Relaxed structures from a DFT study of S substituting for Al at the coincidence interface of NiAl(110) with O-terminated α-quartz SiO2(0001)

They can include metastable forms and reference structures, such as a clean host or a free molecule. Learned potentials proposed many of the starting structures, and made any amorphous part.

A slab (Al91Ni92O96SSi40, net moment 2 μB), relaxed in r2SCAN with the first 54 atoms held:
320
Lattice="8.5906 0 0 0 20.2483 0 0 0 36.5" pbc="T T F"
Si 1.721 12.199 15.049
O 2.204 10.683 15.067
Si 1.805 7.101 15.336
Si 5.924 9.851 15.316
Si 1.688 17.089 15.341
Si 6.051 14.707 15.378
Si 6.151 19.43 15.353
Si 1.35 2.234 15.541
Si 5.831 4.633 15.468
O 5.475 0.411 16.125
O 1.165 8.38 16.137
O 6.087 8.532 16.229
O 5.422 11.062 16.289
O 6.557 13.489 16.318
O 2.344 15.921 16.283
O 1.01 3.581 16.354
O 2.326 6.003 16.386
O 5.229 15.69 16.383
O 0.728 17.831 16.438
O 6.41 18.176 16.367
O 6.87 3.853 16.504
Al 2.36 9.73 16.47
O 1.416 0.973 16.603
O 4.889 5.296 16.65
O 1.46 12.817 16.575
Al 8.49 4.444 17.481
Al 3.287 5 17.531
Al 5.874 12.322 17.498
Al 5.809 16.915 17.548
Al 3.006 16.685 17.829
Al 0.069 16.781 17.811
Al 0.117 0.612 17.944
Al 2.833 0.674 17.907
Al 5.644 0.659 17.853
Al 0.334 8.46 17.875
Al 0.188 12.48 17.932
Al 2.891 12.56 17.924
Ni 1.487 14.754 17.912
Al 5.774 8.43 17.958
Ni 4.417 14.513 18.017
Ni 7.367 14.653 18.017
Al 5.869 4.613 18.116
Ni 4.17 10.477 18.078
Ni 1.561 18.764 18.133
Ni 7.201 18.951 18.122
Ni 7.101 2.482 18.219
Ni 1.925 3.15 18.195
Ni 1.363 6.28 18.234
Ni 4.206 18.799 18.171
Ni 4.3 2.659 18.31
Ni 7.466 6.517 18.319
Ni 7.521 10.481 18.267
Ni 2.962 8.428 18.371
Ni 1.549 10.507 18.466
O 3.62 18.618 6.503
O 4.515 12.817 6.594
O 8.093 16.004 6.605
O 0.291 10.148 6.721
O 0.008 0.394 6.843
O 4.613 2.854 6.846
O 8.557 5.292 6.85
O 4.348 7.27 6.87
O 5.252 11.876 7.678
O 0.922 4.362 7.766
O 5.014 16.924 7.786
O 0.911 19.725 7.816
O 5.273 1.83 7.907
O 0.965 9.304 7.918
Si 7.527 16.323 8.049
Si 3.85 18.122 8.016
O 5.217 6.63 8.069
Si 4.05 12.869 8.143
Si 8.335 10.337 8.232
O 6.293 17.476 8.168
Si 8.287 0.369 8.429
Si 4.067 2.82 8.366
Si 8.296 5.2 8.441
Si 3.971 7.627 8.402
O 2.629 12.287 8.579
O 6.916 9.771 8.678
O 6.962 14.955 8.742
O 2.581 17.401 8.699
O 2.621 2.279 8.757
O 7.056 4.423 9.072
O 2.669 7.04 9.105
O 4.365 9.041 9.066
O 0.115 11.643 9.105
O 4.423 14.099 9.107
O 8.554 17.044 9.089
O 4.404 19.228 9.071
O 7.016 19.92 9.058
O 0.129 1.601 9.385
O 4.447 3.98 9.424
O 0.092 6.423 9.422
Si 5.734 9.573 9.749
Si 1.529 12.128 9.747
Si 5.808 14.618 9.796
Si 1.383 17.335 9.763
Si 5.695 19.638 9.929
Si 1.565 2.074 9.953
Si 5.845 4.386 10.13
Si 1.427 6.998 10.13
O 5.404 10.953 10.512
O 1.347 13.518 10.524
O 1.288 18.725 10.61
O 5.352 0.792 10.682
O 1.101 8.477 10.688
O 5.47 15.913 10.69
O 1.328 3.461 10.762
O 5.668 5.838 10.816
O 6.234 8.461 10.814
O 2.006 10.987 10.79
O 6.307 13.432 10.78
O 1.712 16.149 10.815
O 2.147 0.959 10.963
O 6 18.515 11.057
O 6.157 3.275 11.268
O 1.823 5.999 11.357
Si 1.655 9.666 11.636
Si 5.829 12.111 11.555
Si 1.588 14.736 11.551
Si 6.063 7.13 11.69
Si 5.788 17.074 11.746
Si 1.777 19.813 11.689
Si 5.725 1.824 11.849
Si 1.515 4.524 11.953
O 3.014 9.156 12.33
O 2.978 14.537 12.372
O 7.461 6.893 12.469
O 7.064 11.631 12.46
O 4.531 12.422 12.475
O 0.285 14.746 12.535
O 3.07 19.315 12.513
O 7.151 16.767 12.577
O 4.381 2.006 12.743
O 0.517 10.003 12.728
O 4.487 17.106 12.73
O 0.58 20.116 12.729
O 6.929 1.28 12.767
O 0.125 4.592 12.815
O 4.872 7.339 12.763
O 2.749 4.113 12.926
Si 3.886 13.626 13.338
Si 3.948 8.473 13.431
Si 8.174 15.881 13.443
Si 8.122 11.023 13.493
Si 3.876 18.369 13.533
Si 8.121 0.66 13.641
Si 8.047 5.869 13.561
Si 3.683 3.058 13.72
O 0.822 16.733 14.042
O 4.851 9.607 14.132
O 5.102 14.36 14.114
O 5.176 19.108 14.118
O 0.358 12.251 14.18
O 0.23 1.899 14.435
O 0.664 6.548 14.374
O 4.874 3.827 14.5
O 2.901 13.115 14.499
O 6.825 5.527 14.576
O 3.068 7.731 14.569
O 7.354 10.218 14.66
O 7.587 19.859 14.744
O 2.797 2.309 14.841
O 7.402 15.331 14.755
O 2.925 17.975 14.787
Ni 7.175 16.691 19.712
Ni 4.482 12.612 19.767
Ni 7.215 12.615 19.835
Ni 1.527 16.649 19.845
Ni 4.454 16.677 19.773
Ni 7.221 0.531 19.93
Al 0.118 14.62 19.903
Al 2.967 14.634 19.875
Al 5.851 14.643 19.903
Ni 1.517 0.436 19.987
Ni 4.359 0.495 19.992
Al 0.157 2.54 19.965
Ni 7.339 4.53 20.023
Ni 4.299 4.556 20.017
Al 5.809 6.528 20.036
Al 2.989 6.613 20.006
Ni 7.273 8.544 19.995
Al 5.839 10.587 19.985
Ni 1.553 12.592 20.022
Al 0.062 18.699 19.98
Al 5.797 18.742 19.987
Al 5.796 2.546 20.131
Ni 1.558 4.578 20.141
Ni 4.519 8.581 20.13
Al 2.921 18.689 20.056
Al 2.913 2.48 20.179
Al 0.159 6.569 20.216
Ni 1.478 8.593 20.247
Al 0.076 10.594 20.24
Al 3.06 10.557 20.171
Ni 1.544 14.635 21.888
Ni 7.238 14.637 21.932
Ni 4.421 14.651 21.902
Al 0.059 16.652 21.876
Al 2.983 16.651 21.899
Al 5.832 16.669 21.897
Al 0.076 0.474 22.002
Al 2.947 0.459 22.047
Al 5.821 0.476 22.022
Ni 7.278 2.495 22.037
Ni 4.41 6.535 22.047
Al 0.081 12.638 22.018
Al 3.015 12.63 21.999
Al 5.822 12.632 21.963
Ni 1.486 18.677 22.003
Ni 4.407 18.677 21.999
Ni 7.239 18.7 21.995
Ni 1.484 2.49 22.093
Ni 4.391 2.498 22.094
Al 0.103 4.524 22.116
Al 2.964 4.529 22.125
Al 5.829 4.518 22.073
Ni 7.231 6.517 22.081
Ni 1.586 6.559 22.138
Al 3 8.569 22.13
Al 5.867 8.56 22.107
Ni 1.565 10.606 22.143
Ni 4.459 10.594 22.111
Ni 7.207 10.618 22.12
Al 0.073 8.57 22.159
Al 2.962 14.643 23.946
Ni 1.51 16.663 23.869
Ni 1.508 0.487 24.044
Ni 1.55 12.611 24.037
Al 0.097 14.64 23.958
Al 5.827 14.656 23.988
Ni 4.422 16.678 23.969
Ni 7.234 16.669 23.957
Al 0.087 18.697 24.002
Al 2.95 18.697 23.996
Al 5.825 18.688 24.029
Ni 4.409 0.467 24.054
Ni 7.244 0.465 24.058
Al 0.084 2.511 24.104
Al 2.953 2.5 24.096
Al 5.839 2.489 24.105
Ni 4.416 4.503 24.134
Al 2.998 6.543 24.143
Al 5.824 6.541 24.134
Al 0.096 6.552 24.125
Ni 4.423 8.569 24.126
Al 0.094 10.604 24.114
Al 2.993 10.601 24.107
Al 5.834 10.614 24.137
Ni 4.419 12.627 24.08
Ni 7.227 12.641 24.054
Ni 1.526 4.545 24.153
Ni 7.253 4.531 24.16
Ni 1.543 8.573 24.154
Ni 7.256 8.589 24.16
Al 0.147 16.666 25.896
Al 2.895 16.674 25.88
Al 2.944 0.468 26.038
Al 0.094 12.622 26.025
Ni 1.522 14.604 25.989
Ni 4.345 14.691 25.962
Ni 7.313 14.659 26.01
Ni 1.521 18.723 26.019
Ni 4.349 18.677 26.016
Ni 7.299 18.688 26.016
Al 5.824 0.411 26.108
Al 0.111 0.478 26.052
Ni 1.533 2.498 26.104
Ni 4.391 2.47 26.121
Ni 7.258 2.482 26.128
Al 2.973 4.512 26.146
Ni 1.563 6.555 26.124
Ni 7.246 6.555 26.133
Al 2.991 8.578 26.13
Al 5.817 8.576 26.142
Ni 1.552 10.595 26.101
Ni 4.405 10.615 26.113
Ni 7.251 10.64 26.145
Al 3.003 12.621 26.103
Al 5.827 16.652 26.099
Al 0.104 4.541 26.185
Al 5.82 4.515 26.179
Ni 4.398 6.546 26.196
Al 0.107 8.552 26.172
Al 5.784 12.708 26.192
Ni 4.141 16.601 27.845
Ni 1.509 12.63 27.927
Ni 1.535 16.684 27.867
Ni 7.5 16.697 27.852
Ni 1.546 0.442 27.987
Ni 4.316 0.48 28.006
Ni 7.324 0.472 28.006
Ni 7.325 12.519 28.024
Ni 5.783 14.706 28.038
Ni 5.819 18.562 27.987
Ni 1.567 4.463 28.069
Ni 0.117 6.445 28.105
Ni 1.575 8.597 28.085
Ni 4.372 8.623 28.074
Ni 7.257 8.601 28.086
Al 2.981 14.58 28.076
Al 3.009 18.682 28.144
Al 5.821 2.438 28.16
Al 0.121 2.462 28.227
Al 2.956 2.479 28.237
Ni 7.249 4.464 28.155
Ni 4.366 4.552 28.163
Al 5.899 6.618 28.221
Al 0.141 10.596 28.192
Al 2.953 10.644 28.178
Al 5.84 10.566 28.163
Al 0.163 14.68 28.19
Al 0.086 18.708 28.153
Al 2.878 6.552 28.27
Al 5.784 16.724 29.426
S 7.076 13.939 29.618
Al 5.818 20.091 29.677
Al 0.117 7.961 29.8
Al 5.822 4.515 29.999

A slab (Al91Ni92O96SSi40, net moment 1.9 μB), relaxed in r2SCAN with the first 54 atoms held:
320
Lattice="8.5906 0 0 0 20.2483 0 0 0 36.5" pbc="T T F"
Si 1.721 12.199 15.049
O 2.204 10.683 15.067
Si 1.805 7.101 15.336
Si 5.924 9.851 15.316
Si 1.688 17.089 15.341
Si 6.051 14.707 15.378
Si 6.151 19.43 15.353
Si 1.35 2.234 15.541
Si 5.831 4.633 15.468
O 5.475 0.411 16.125
O 1.165 8.38 16.137
O 6.087 8.532 16.229
O 5.422 11.062 16.289
O 6.557 13.489 16.318
O 2.344 15.921 16.283
O 1.01 3.581 16.354
O 2.326 6.003 16.386
O 5.229 15.69 16.383
O 0.728 17.831 16.438
O 6.41 18.176 16.367
O 6.87 3.853 16.504
Al 2.36 9.73 16.47
O 1.416 0.973 16.603
O 4.889 5.296 16.65
O 1.46 12.817 16.575
Al 8.49 4.444 17.481
Al 3.287 5 17.531
Al 5.874 12.322 17.498
Al 5.809 16.915 17.548
Al 3.006 16.685 17.829
Al 0.069 16.781 17.811
Al 0.117 0.612 17.944
Al 2.833 0.674 17.907
Al 5.644 0.659 17.853
Al 0.334 8.46 17.875
Al 0.188 12.48 17.932
Al 2.891 12.56 17.924
Ni 1.487 14.754 17.912
Al 5.774 8.43 17.958
Ni 4.417 14.513 18.017
Ni 7.367 14.653 18.017
Al 5.869 4.613 18.116
Ni 4.17 10.477 18.078
Ni 1.561 18.764 18.133
Ni 7.201 18.951 18.122
Ni 7.101 2.482 18.219
Ni 1.925 3.15 18.195
Ni 1.363 6.28 18.234
Ni 4.206 18.799 18.171
Ni 4.3 2.659 18.31
Ni 7.466 6.517 18.319
Ni 7.521 10.481 18.267
Ni 2.962 8.428 18.371
Ni 1.549 10.507 18.466
O 3.62 18.619 6.503
O 4.514 12.817 6.594
O 8.093 16.004 6.606
O 0.291 10.148 6.721
O 0.008 0.393 6.843
O 4.614 2.854 6.846
O 8.556 5.292 6.85
O 4.348 7.269 6.87
O 5.251 11.876 7.678
O 0.922 4.362 7.765
O 5.013 16.924 7.788
O 0.911 19.724 7.816
O 5.273 1.83 7.908
O 0.965 9.303 7.919
Si 7.526 16.323 8.05
Si 3.849 18.122 8.016
O 5.217 6.63 8.068
Si 4.05 12.869 8.143
Si 8.335 10.336 8.233
O 6.292 17.476 8.17
Si 8.287 0.369 8.429
Si 4.067 2.82 8.366
Si 8.296 5.2 8.44
Si 3.971 7.626 8.402
O 2.628 12.287 8.579
O 6.916 9.771 8.678
O 6.961 14.954 8.742
O 2.58 17.403 8.698
O 2.621 2.279 8.757
O 7.056 4.423 9.072
O 2.669 7.039 9.105
O 4.365 9.04 9.066
O 0.115 11.643 9.105
O 4.423 14.099 9.108
O 8.553 17.043 9.089
O 4.403 19.228 9.071
O 7.016 19.92 9.058
O 0.129 1.601 9.385
O 4.447 3.98 9.424
O 0.093 6.423 9.421
Si 5.734 9.573 9.749
Si 1.528 12.128 9.747
Si 5.807 14.618 9.796
Si 1.383 17.335 9.763
Si 5.695 19.638 9.929
Si 1.565 2.074 9.953
Si 5.846 4.387 10.13
Si 1.427 6.998 10.13
O 5.403 10.953 10.512
O 1.347 13.518 10.524
O 1.287 18.724 10.611
O 5.352 0.792 10.683
O 1.102 8.476 10.688
O 5.47 15.913 10.691
O 1.328 3.46 10.763
O 5.669 5.838 10.816
O 6.233 8.461 10.814
O 2.007 10.986 10.79
O 6.307 13.432 10.78
O 1.714 16.149 10.814
O 2.147 0.958 10.962
O 6 18.515 11.058
O 6.157 3.275 11.268
O 1.823 5.999 11.357
Si 1.655 9.666 11.636
Si 5.829 12.111 11.556
Si 1.589 14.736 11.551
Si 6.063 7.13 11.69
Si 5.788 17.074 11.747
Si 1.777 19.813 11.688
Si 5.725 1.824 11.849
Si 1.515 4.524 11.953
O 3.014 9.156 12.329
O 2.978 14.537 12.372
O 7.461 6.893 12.469
O 7.065 11.63 12.46
O 4.531 12.421 12.476
O 0.285 14.746 12.534
O 3.07 19.315 12.513
O 7.15 16.767 12.577
O 4.381 2.007 12.742
O 0.518 10.003 12.729
O 4.487 17.106 12.73
O 0.58 20.117 12.729
O 6.928 1.28 12.768
O 0.124 4.592 12.815
O 4.872 7.338 12.764
O 2.749 4.113 12.926
Si 3.886 13.626 13.338
Si 3.948 8.472 13.431
Si 8.174 15.881 13.443
Si 8.122 11.023 13.493
Si 3.876 18.369 13.533
Si 8.121 0.66 13.641
Si 8.047 5.869 13.561
Si 3.682 3.058 13.72
O 0.822 16.733 14.042
O 4.851 9.607 14.132
O 5.101 14.361 14.113
O 5.176 19.108 14.118
O 0.359 12.251 14.18
O 0.23 1.899 14.435
O 0.664 6.548 14.374
O 4.874 3.826 14.5
O 2.901 13.115 14.5
O 6.825 5.526 14.576
O 3.068 7.731 14.569
O 7.354 10.218 14.66
O 7.588 19.859 14.744
O 2.796 2.309 14.84
O 7.402 15.331 14.755
O 2.925 17.975 14.787
Ni 7.175 16.69 19.718
Ni 4.483 12.612 19.765
Ni 7.213 12.613 19.827
Ni 1.524 16.647 19.845
Ni 4.454 16.676 19.777
Ni 7.22 0.532 19.925
Al 0.117 14.618 19.903
Al 2.966 14.633 19.873
Al 5.852 14.641 19.902
Ni 1.516 0.436 19.989
Ni 4.359 0.489 19.992
Al 0.157 2.539 19.961
Ni 7.337 4.529 20.025
Ni 4.3 4.556 20.015
Al 5.811 6.53 20.038
Al 2.991 6.612 20.005
Ni 7.275 8.548 19.997
Al 5.838 10.587 19.991
Ni 1.552 12.591 20.021
Al 0.062 18.697 19.984
Al 5.801 18.741 19.989
Al 5.795 2.544 20.129
Ni 1.558 4.577 20.134
Ni 4.516 8.582 20.134
Al 2.918 18.686 20.055
Al 2.914 2.478 20.176
Al 0.156 6.569 20.215
Ni 1.48 8.591 20.248
Al 0.08 10.594 20.242
Al 3.057 10.557 20.174
Ni 1.541 14.637 21.886
Ni 4.415 14.644 21.899
Ni 7.244 14.634 21.927
Al 2.978 16.65 21.899
Al 0.065 16.651 21.894
Al 5.832 16.665 21.908
Al 0.075 0.469 22
Al 2.946 0.457 22.047
Al 5.823 0.471 22.017
Ni 7.28 2.494 22.029
Al 0.085 12.632 22.022
Al 3.009 12.627 22
Al 5.825 12.623 21.953
Ni 1.486 18.68 22.007
Ni 4.403 18.677 21.993
Ni 7.243 18.687 22.007
Ni 1.484 2.49 22.084
Ni 4.39 2.495 22.092
Al 0.104 4.521 22.11
Al 2.967 4.525 22.117
Al 5.828 4.519 22.069
Ni 1.587 6.543 22.127
Ni 4.408 6.542 22.051
Ni 7.235 6.522 22.093
Al 2.986 8.566 22.141
Al 5.872 8.56 22.105
Ni 4.444 10.585 22.124
Ni 7.223 10.613 22.126
Al 0.087 8.568 22.166
Ni 1.563 10.602 22.161
Ni 1.534 16.66 23.893
Ni 1.506 0.488 24.046
Ni 4.405 0.467 24.048
Ni 7.248 0.462 24.044
Ni 1.554 12.612 24.044
Ni 7.233 12.61 24.048
Al 0.103 14.636 23.956
Al 2.966 14.642 23.95
Al 5.817 14.647 23.957
Ni 4.398 16.682 23.965
Ni 7.233 16.661 23.991
Al 0.095 18.688 24.013
Al 2.942 18.694 24
Al 5.818 18.687 24.025
Al 0.084 2.506 24.096
Al 2.954 2.495 24.091
Al 5.84 2.483 24.096
Ni 1.529 4.531 24.135
Ni 4.418 4.497 24.131
Al 0.098 6.542 24.126
Al 2.998 6.535 24.131
Al 5.826 6.534 24.131
Ni 4.419 8.56 24.115
Al 2.967 10.591 24.143
Al 5.842 10.597 24.118
Ni 4.415 12.614 24.062
Ni 7.252 4.521 24.151
Ni 1.529 8.562 24.196
Ni 7.28 8.569 24.154
Al 0.134 10.589 24.16
Ni 7.268 14.665 25.95
Al 0.175 16.649 25.92
Al 2.949 0.478 26.046
Al 0.08 12.61 26.022
Ni 1.535 14.59 25.993
Ni 4.359 14.685 25.957
Al 2.904 16.668 25.955
Ni 4.32 18.691 25.998
Ni 7.301 18.657 26.01
Al 5.83 0.405 26.095
Al 0.099 0.477 26.051
Ni 1.527 2.496 26.096
Ni 4.401 2.472 26.11
Ni 7.258 2.492 26.112
Al 2.969 4.504 26.141
Ni 7.234 6.545 26.137
Ni 1.579 6.568 26.094
Al 3.008 8.566 26.14
Al 5.815 8.564 26.116
Ni 4.44 10.596 26.054
Ni 7.251 10.602 26.1
Al 3.018 12.627 26.101
Al 5.782 16.669 26.074
Ni 1.528 18.715 26.051
Al 0.112 4.548 26.168
Al 5.823 4.511 26.177
Ni 4.396 6.521 26.179
Al 0.095 8.548 26.241
Al 5.762 12.699 26.167
Ni 1.649 10.605 26.29
Ni 7.446 16.675 27.845
Ni 1.478 12.676 27.941
Ni 7.258 12.669 27.94
Ni 4.194 16.634 27.936
Ni 5.793 18.555 27.938
Ni 1.553 0.465 27.979
Ni 4.358 0.478 28.018
Ni 7.284 0.503 28.015
Ni 4.42 8.591 28.048
Al 0.056 14.615 28.049
Ni 5.857 14.781 27.966
Ni 1.479 16.709 28.03
Ni 1.555 4.465 28.061
Ni 7.282 4.5 28.144
Ni 0.162 6.498 28.066
Ni 7.136 8.679 28.115
Al 5.775 10.675 28.117
Al 2.971 14.65 28.052
Al 0.056 18.781 28.097
Al 0.115 2.469 28.218
Al 2.966 2.483 28.227
Al 5.822 2.462 28.157
Ni 4.367 4.561 28.163
Al 2.861 6.55 28.243
Al 5.897 6.624 28.219
Ni 1.601 8.653 28.154
Al 3.013 18.7 28.16
Al 8.495 10.669 28.259
S 2.178 10.713 28.686
Al 5.864 16.778 29.579
Al 5.851 19.97 29.701
Al 8.549 7.936 29.785
Al 8.574 16.699 29.948
Al 5.849 4.537 29.988

A slab (Al91Ni92O96SSi40, net moment 1.6 μB), relaxed in r2SCAN with the first 54 atoms held:
320
Lattice="8.5906 0 0 0 20.2483 0 0 0 36.5" pbc="T T F"
Si 1.721 12.199 15.049
O 2.204 10.683 15.067
Si 1.805 7.101 15.336
Si 5.924 9.851 15.316
Si 1.688 17.089 15.341
Si 6.051 14.707 15.378
Si 6.151 19.43 15.353
Si 1.35 2.234 15.541
Si 5.831 4.633 15.468
O 5.475 0.411 16.125
O 1.165 8.38 16.137
O 6.087 8.532 16.229
O 5.422 11.062 16.289
O 6.557 13.489 16.318
O 2.344 15.921 16.283
O 1.01 3.581 16.354
O 2.326 6.003 16.386
O 5.229 15.69 16.383
O 0.728 17.831 16.438
O 6.41 18.176 16.367
O 6.87 3.853 16.504
Al 2.36 9.73 16.47
O 1.416 0.973 16.603
O 4.889 5.296 16.65
O 1.46 12.817 16.575
Al 8.49 4.444 17.481
Al 3.287 5 17.531
Al 5.874 12.322 17.498
Al 5.809 16.915 17.548
Al 3.006 16.685 17.829
Al 0.069 16.781 17.811
Al 0.117 0.612 17.944
Al 2.833 0.674 17.907
Al 5.644 0.659 17.853
Al 0.334 8.46 17.875
Al 0.188 12.48 17.932
Al 2.891 12.56 17.924
Ni 1.487 14.754 17.912
Al 5.774 8.43 17.958
Ni 4.417 14.513 18.017
Ni 7.367 14.653 18.017
Al 5.869 4.613 18.116
Ni 4.17 10.477 18.078
Ni 1.561 18.764 18.133
Ni 7.201 18.951 18.122
Ni 7.101 2.482 18.219
Ni 1.925 3.15 18.195
Ni 1.363 6.28 18.234
Ni 4.206 18.799 18.171
Ni 4.3 2.659 18.31
Ni 7.466 6.517 18.319
Ni 7.521 10.481 18.267
Ni 2.962 8.428 18.371
Ni 1.549 10.507 18.466
O 3.619 18.618 6.504
O 4.514 12.818 6.594
O 8.094 16.005 6.605
O 0.291 10.148 6.721
O 0.009 0.394 6.842
O 4.612 2.855 6.845
O 8.557 5.291 6.849
O 4.348 7.27 6.87
O 5.251 11.876 7.677
O 0.922 4.362 7.766
O 5.013 16.924 7.787
O 0.911 19.724 7.816
O 5.272 1.831 7.906
O 0.965 9.303 7.919
Si 7.526 16.323 8.048
Si 3.849 18.121 8.016
O 5.217 6.63 8.069
Si 4.05 12.869 8.143
Si 8.336 10.337 8.232
O 6.292 17.476 8.168
Si 8.287 0.369 8.428
Si 4.066 2.82 8.366
Si 8.296 5.201 8.44
Si 3.971 7.627 8.402
O 2.629 12.287 8.579
O 6.916 9.771 8.677
O 6.962 14.955 8.741
O 2.579 17.401 8.699
O 2.621 2.279 8.757
O 7.056 4.423 9.072
O 2.669 7.04 9.105
O 4.365 9.041 9.065
O 0.115 11.643 9.105
O 4.424 14.1 9.107
O 8.552 17.046 9.088
O 4.403 19.227 9.072
O 7.014 19.92 9.056
O 0.129 1.599 9.385
O 4.447 3.98 9.424
O 0.092 6.423 9.421
Si 5.735 9.574 9.749
Si 1.529 12.127 9.747
Si 5.808 14.618 9.795
Si 1.381 17.335 9.763
Si 5.695 19.638 9.929
Si 1.565 2.074 9.953
Si 5.846 4.386 10.13
Si 1.427 6.998 10.13
O 5.404 10.953 10.512
O 1.348 13.517 10.525
O 1.287 18.725 10.611
O 5.352 0.792 10.682
O 1.101 8.476 10.689
O 5.471 15.914 10.69
O 1.327 3.46 10.763
O 5.669 5.838 10.816
O 6.234 8.461 10.813
O 2.007 10.986 10.789
O 6.308 13.433 10.779
O 1.71 16.149 10.814
O 2.147 0.959 10.963
O 6.002 18.516 11.057
O 6.157 3.275 11.268
O 1.823 5.998 11.356
Si 1.655 9.666 11.635
Si 5.829 12.112 11.555
Si 1.588 14.736 11.551
Si 6.063 7.13 11.69
Si 5.789 17.075 11.746
Si 1.778 19.813 11.689
Si 5.725 1.824 11.849
Si 1.515 4.523 11.953
O 3.014 9.156 12.33
O 2.977 14.538 12.372
O 7.461 6.893 12.469
O 7.064 11.632 12.461
O 4.531 12.423 12.475
O 0.285 14.745 12.535
O 3.071 19.315 12.512
O 7.152 16.767 12.576
O 4.382 2.006 12.743
O 0.517 10.004 12.728
O 4.488 17.106 12.729
O 0.581 20.116 12.73
O 6.929 1.28 12.766
O 0.125 4.592 12.815
O 4.872 7.339 12.763
O 2.749 4.112 12.925
Si 3.886 13.627 13.338
Si 3.948 8.473 13.431
Si 8.174 15.881 13.443
Si 8.121 11.024 13.493
Si 3.877 18.368 13.532
Si 8.121 0.66 13.641
Si 8.047 5.869 13.561
Si 3.683 3.058 13.719
O 0.822 16.733 14.042
O 4.851 9.607 14.132
O 5.101 14.361 14.114
O 5.176 19.107 14.118
O 0.358 12.251 14.181
O 0.23 1.899 14.435
O 0.664 6.548 14.374
O 4.873 3.827 14.5
O 2.901 13.115 14.499
O 6.825 5.526 14.576
O 3.068 7.731 14.569
O 7.354 10.218 14.66
O 7.587 19.859 14.744
O 2.796 2.309 14.84
O 7.401 15.331 14.755
O 2.925 17.974 14.786
Ni 7.177 16.691 19.721
Ni 4.482 12.614 19.762
Ni 7.213 12.617 19.826
Ni 1.527 16.649 19.849
Ni 4.453 16.677 19.779
Ni 7.221 0.533 19.927
Al 0.12 14.62 19.904
Al 2.966 14.635 19.874
Al 5.851 14.645 19.901
Ni 1.517 0.438 19.99
Ni 4.361 0.493 19.995
Al 0.159 2.539 19.962
Ni 7.344 4.529 20.017
Ni 4.298 4.555 20.013
Al 5.811 6.529 20.035
Al 2.99 6.613 20.002
Ni 7.272 8.547 19.995
Al 5.838 10.589 19.984
Ni 1.553 12.592 20.021
Al 0.064 18.698 19.986
Al 5.8 18.742 19.99
Al 5.796 2.545 20.129
Ni 1.557 4.577 20.136
Ni 4.519 8.582 20.126
Al 2.919 18.689 20.059
Al 2.913 2.478 20.18
Al 0.159 6.573 20.215
Ni 1.48 8.596 20.246
Al 0.075 10.596 20.239
Al 3.063 10.559 20.169
Ni 1.546 14.635 21.89
Ni 7.241 14.642 21.924
Ni 4.418 14.658 21.899
Al 0.067 16.653 21.899
Al 2.979 16.656 21.907
Al 5.833 16.671 21.911
Al 0.071 0.472 22.005
Al 5.826 0.474 22.024
Ni 7.284 2.5 22.028
Ni 4.407 6.538 22.042
Al 0.079 12.637 22.014
Al 3.022 12.633 21.995
Al 5.819 12.633 21.953
Ni 1.485 18.684 22.021
Ni 4.407 18.677 21.993
Ni 7.244 18.687 22.003
Al 2.95 0.46 22.056
Ni 1.479 2.491 22.094
Ni 4.393 2.498 22.091
Al 0.106 4.526 22.11
Al 2.964 4.528 22.116
Al 5.83 4.52 22.064
Ni 7.234 6.523 22.085
Ni 1.59 6.559 22.13
Al 3.001 8.569 22.132
Al 5.865 8.561 22.104
Ni 1.573 10.609 22.135
Ni 4.456 10.594 22.115
Ni 7.203 10.622 22.115
Al 0.076 8.573 22.155
Al 2.971 14.646 23.949
Ni 1.534 16.663 23.905
Ni 1.49 0.491 24.049
Ni 1.565 12.609 24.023
Ni 7.216 12.627 24.042
Al 0.107 14.638 23.95
Al 5.817 14.654 23.961
Ni 4.41 16.689 23.985
Ni 7.233 16.659 23.993
Al 0.082 18.693 24.025
Al 2.955 18.7 24
Al 5.827 18.695 24.031
Ni 4.427 0.486 24.063
Ni 7.243 0.478 24.064
Al 0.074 2.512 24.115
Al 2.962 2.498 24.09
Al 5.846 2.493 24.104
Ni 1.533 4.538 24.144
Ni 4.413 4.497 24.12
Ni 7.254 4.53 24.144
Al 2.995 6.542 24.134
Al 5.822 6.538 24.119
Al 0.102 6.55 24.117
Ni 4.421 8.557 24.137
Al 0.096 10.601 24.099
Al 2.989 10.595 24.109
Al 5.837 10.602 24.13
Ni 4.421 12.62 24.093
Ni 1.536 8.576 24.161
Ni 7.263 8.567 24.159
Ni 7.28 14.663 25.943
Al 0.171 16.655 25.929
Al 2.95 0.471 26.004
Al 0.094 12.625 25.992
Ni 1.546 14.616 25.977
Ni 4.357 14.677 25.957
Al 2.915 16.668 25.96
Ni 1.537 18.707 26.034
Ni 4.345 18.684 26.006
Ni 7.277 18.656 26.036
Al 5.845 0.414 26.149
Al 0.089 0.48 26.062
Ni 1.547 2.498 26.093
Ni 4.411 2.471 26.13
Al 2.979 4.518 26.133
Al 5.819 4.53 26.146
Ni 1.564 6.56 26.117
Ni 7.243 6.569 26.115
Al 2.991 8.586 26.137
Al 5.82 8.58 26.147
Ni 1.53 10.596 26.103
Ni 4.411 10.607 26.097
Ni 7.264 10.606 26.109
Al 2.997 12.616 26.111
Al 5.789 16.67 26.103
Ni 7.239 2.503 26.171
Al 0.107 4.551 26.156
Ni 4.398 6.567 26.169
Al 0.106 8.552 26.189
Al 5.78 12.7 26.213
Ni 1.588 0.452 27.937
Ni 1.48 12.631 27.927
Ni 7.355 12.598 27.946
Ni 4.196 16.576 27.943
Ni 7.454 16.655 27.863
Ni 4.277 0.467 27.976
Ni 7.258 4.516 28.022
Ni 5.877 14.758 27.961
Ni 1.496 16.667 28.027
Ni 5.794 18.598 28.02
Ni 7.359 0.499 28.054
Ni 1.563 4.487 28.05
Ni 4.378 4.575 28.059
Ni 0.118 6.488 28.088
Ni 1.59 8.634 28.089
Ni 4.396 8.64 28.08
Ni 7.228 8.61 28.096
Al 0.068 14.587 28.058
Al 2.985 14.565 28.078
Al 0.085 18.746 28.069
Al 0.141 2.498 28.21
Al 2.971 2.504 28.238
Al 0.115 10.636 28.22
Al 5.853 10.629 28.163
Al 2.964 10.672 28.164
Al 3.031 18.659 28.153
Al 5.781 2.548 28.302
Al 2.889 6.571 28.259
Al 5.892 6.569 28.25
Al 5.862 16.791 29.579
Al 5.702 20.097 29.738
Al 0.127 7.995 29.79
Al 0.004 16.677 29.946
S 7.037 1.646 30.122
